Relaxed structures: P-43m Cu3NbSe4(100) on P4/nmm SnO(001)

2 cells of Cu3NbSe4(100) on 4 of SnO(001), with [011] along [100]; the film is strained by −4.5% and −4.5% in the plane and +2.4% along its normal. The learned potential PET-MAD placed the film on the substrate, for up to three pairs of terminations. DFT then relaxed up to 6 Å on each side of the interface, with the rest of the substrate held and the rest of the film rigid, and the same atoms of each slab alone.

The interface (24 Cu, 8 Nb, 40 O, 32 Se and 40 Sn atoms), relaxed in r2SCAN+rVV10:
144
Lattice="7.5945 0 0 0 7.5945 0 0 0 60.48" pbc="T T F"
Sn 3.792 1.901 7.246
Sn 7.59 1.901 7.246
Sn 3.792 5.698 7.246
Sn 7.59 5.698 7.246
O 3.792 0.004 8.408
O 7.589 0.004 8.408
O 1.893 1.902 8.408
O 5.69 1.902 8.408
O 3.792 3.801 8.408
O 7.589 3.801 8.408
O 1.893 5.699 8.408
O 5.69 5.699 8.408
Sn 1.894 0.003 9.56
Sn 5.692 0.003 9.56
Sn 1.894 3.801 9.56
Sn 5.692 3.801 9.56
Sn 0 1.899 12.151
Sn 3.797 1.899 12.151
Sn 0 5.696 12.151
Sn 3.797 5.696 12.151
O 0 0 13.303
O 3.797 0 13.303
O 1.899 1.899 13.303
O 5.696 1.899 13.303
O 0 3.797 13.303
O 3.797 3.797 13.303
O 1.899 5.696 13.303
O 5.696 5.696 13.303
Sn 1.899 0 14.455
Sn 5.696 0 14.455
Sn 1.899 3.797 14.455
Sn 5.696 3.797 14.455
Sn 0 1.899 16.922
Sn 3.797 1.899 16.922
Sn 0 5.696 16.922
Sn 3.797 5.696 16.922
O 0 0 18.074
O 3.797 0 18.074
O 1.899 1.899 18.074
O 5.696 1.899 18.074
O 0 3.797 18.074
O 3.797 3.797 18.074
O 1.899 5.696 18.074
O 5.696 5.696 18.074
Sn 1.899 0 19.225
Sn 5.696 0 19.225
Sn 1.899 3.797 19.225
Sn 5.696 3.797 19.225
Sn 0 1.899 21.693
Sn 3.797 1.899 21.693
Sn 0 5.696 21.693
Sn 3.797 5.696 21.693
O 0 0 22.844
O 3.797 0 22.844
O 1.899 1.899 22.844
O 5.696 1.899 22.844
O 0 3.797 22.844
O 3.797 3.797 22.844
O 1.899 5.696 22.844
O 5.696 5.696 22.844
Sn 1.899 0 23.996
Sn 5.696 0 23.996
Sn 1.899 3.797 23.996
Sn 5.696 3.797 23.996
Sn 3.854 5.693 26.545
Sn 7.542 5.693 26.546
Sn 0.007 1.896 26.661
Sn 3.795 1.896 26.662
O 1.901 5.693 27.504
O 5.698 1.896 27.765
O 0.021 3.812 27.759
O 3.78 3.812 27.759
O 5.698 5.693 27.779
O 0.021 7.575 27.759
O 3.781 7.574 27.759
O 1.9 1.896 27.96
Sn 1.901 3.901 28.845
Sn 1.901 7.485 28.845
Sn 5.698 3.809 28.973
Sn 5.698 7.577 28.973
Cu 1.904 5.693 30.706
Se 0.058 1.893 31.861
Se 3.753 1.895 31.861
Se 3.87 5.693 31.99
Se 7.534 5.689 31.992
Nb 5.703 1.893 33.311
Cu 0.052 0.052 33.393
Cu 3.757 0.054 33.393
Cu 0.054 3.732 33.394
Cu 3.76 3.736 33.392
Nb 1.906 5.691 33.484
Se 5.704 3.843 34.816
Se 5.702 7.538 34.816
Se 1.904 0.082 34.912
Se 1.908 3.705 34.912
Cu 5.703 1.894 36.236
Cu 1.906 5.691 36.29
Se 0.068 1.9 37.664
Se 3.746 1.889 37.667
Se 3.865 5.697 37.664
Se 7.543 5.686 37.667
Nb 5.705 1.891 39.135
Cu 0.005 3.793 39.143
Cu 3.809 3.793 39.129
Nb 1.908 5.688 39.135
Cu 0.012 7.59 39.129
Cu 3.802 7.59 39.143
Se 1.899 0.054 40.605
Se 1.911 3.728 40.602
Se 5.696 3.851 40.605
Se 5.708 7.526 40.602
Cu 5.702 1.891 42.013
Cu 1.904 5.689 42.013
Se 0.068 1.9 43.423
Se 3.746 1.889 43.425
Se 3.865 5.697 43.423
Se 7.543 5.686 43.425
Nb 5.705 1.891 44.894
Cu 0.005 3.793 44.901
Cu 3.809 3.793 44.888
Nb 1.908 5.688 44.894
Cu 0.012 7.59 44.888
Cu 3.802 7.59 44.901
Se 1.899 0.054 46.364
Se 1.911 3.728 46.36
Se 5.696 3.851 46.364
Se 5.708 7.526 46.36
Cu 5.702 1.891 47.772
Cu 1.904 5.689 47.772
Se 0.081 1.89 49.13
Se 3.733 1.886 49.134
Se 3.863 5.685 49.191
Se 7.545 5.686 49.197
Cu 0.053 0.022 50.624
Cu 3.772 0.015 50.629
Nb 5.707 1.887 50.567
Cu 0.048 3.759 50.63
Cu 3.769 3.759 50.623
Nb 1.909 5.684 50.692
Se 1.908 0.043 52.116
Se 1.908 3.732 52.116
Se 5.7 3.895 52.067
Se 5.709 7.477 52.071
Cu 5.682 1.89 53.192

The strained slab of P-43m Cu3NbSe4(100) alone (24 Cu, 8 Nb and 32 Se atoms), relaxed in r2SCAN+rVV10:
64
Lattice="7.5945 0 0 0 7.5945 0 0 0 35.84" pbc="T T F"
Cu 1.907 5.687 6.752
Se 0.072 1.889 7.805
Se 3.745 1.893 7.804
Se 3.908 5.691 7.864
Se 7.502 5.685 7.867
Nb 5.706 1.891 9.219
Cu 0.051 0.036 9.303
Cu 3.76 0.041 9.302
Cu 0.057 3.74 9.305
Cu 3.766 3.746 9.302
Nb 1.908 5.688 9.379
Se 5.707 3.851 10.725
Se 5.703 7.525 10.723
Se 1.906 0.073 10.812
Se 1.912 3.709 10.812
Cu 5.705 1.89 12.133
Cu 1.908 5.689 12.183
Se 0.07 1.897 13.56
Se 3.748 1.886 13.562
Se 3.867 5.694 13.56
Se 7.545 5.684 13.562
Nb 5.707 1.888 15.03
Cu 0.007 3.79 15.038
Cu 3.811 3.79 15.024
Nb 1.909 5.685 15.03
Cu 0.014 7.587 15.024
Cu 3.804 7.587 15.038
Se 1.9 0.051 16.5
Se 1.912 3.725 16.497
Se 5.697 3.848 16.5
Se 5.709 7.523 16.497
Cu 5.703 1.888 17.909
Cu 1.906 5.686 17.909
Se 0.07 1.897 19.318
Se 3.748 1.886 19.321
Se 3.867 5.694 19.318
Se 7.545 5.684 19.321
Nb 5.707 1.888 20.789
Cu 0.007 3.79 20.797
Cu 3.811 3.79 20.783
Nb 1.909 5.685 20.789
Cu 0.014 7.587 20.783
Cu 3.804 7.587 20.797
Se 1.9 0.051 22.259
Se 1.912 3.725 22.256
Se 5.697 3.848 22.259
Se 5.709 7.523 22.256
Cu 5.703 1.888 23.668
Cu 1.906 5.686 23.668
Se 0.083 1.887 25.025
Se 3.734 1.883 25.03
Se 3.865 5.682 25.087
Se 7.547 5.683 25.093
Cu 0.054 0.019 26.52
Cu 3.773 0.012 26.524
Nb 5.708 1.884 26.462
Cu 0.05 3.756 26.526
Cu 3.771 3.756 26.519
Nb 1.91 5.681 26.588
Se 1.909 0.04 28.012
Se 1.91 3.729 28.012
Se 5.702 3.892 27.963
Se 5.71 7.474 27.966
Cu 5.684 1.887 29.088
